Relaxed surfaces of VB (Cmcm)

Miller indices refer to the conventional cell with roughly a = 3.1 Å, b = 8.1 Å, c = 3.0 Å. A slab's termination, or an adsorbate's site, needn't be the most stable one. Unless it was free, the lattice is the bulk crystal's, which may come from another functional.

A (010) slab (4 B and 4 V atoms), relaxed in RPBE:
8
Lattice="2.9841 0 0 0 3.065 0 0 0 20.9803" pbc="T T F"
V 0.746 0 7.34
B 2.238 1.532 7.967
B 0.746 1.532 8.956
V 2.238 0 9.633
V 0.746 1.532 11.348
B 2.238 0 12.025
B 0.746 0 13.013
V 2.238 1.532 13.64

A (010) slab with CO added as an adsorbate (16 B, 1 C, 1 O and 16 V atoms), relaxed in RPBE with the first 16 atoms held:
34
Lattice="0 6.1299 0 -5.9683 -3.065 0 0 0 20.9803" pbc="T T F"
V -5.222 0 6.09
V -2.238 0 6.09
V -5.222 3.065 6.09
V -2.238 3.065 6.09
B -3.73 -1.532 6.717
B -3.73 1.532 6.717
B -0.746 1.532 6.717
B -0.746 4.597 6.717
B -5.222 -1.532 7.706
B -5.222 1.532 7.706
B -2.238 1.532 7.706
B -2.238 4.597 7.706
V -3.73 0 8.383
V -0.746 0 8.383
V -3.73 3.065 8.383
V -0.746 3.065 8.383
V -5.229 -1.53 10.112
V -5.229 1.531 10.112
V -2.235 1.563 10.084
V -2.235 4.567 10.084
B -3.759 0 10.715
B -0.726 0 10.722
B -3.725 3.065 10.793
B -0.747 3.065 10.8
B -2.25 0 11.593
B -5.252 0 11.797
B -5.201 3.065 11.76
B -2.233 3.065 11.795
V -3.681 -1.441 12.409
V -3.681 1.442 12.409
V -0.809 1.413 12.449
V -0.809 4.717 12.449
C -2.38 0 13.265
O -1.18 0 13.958
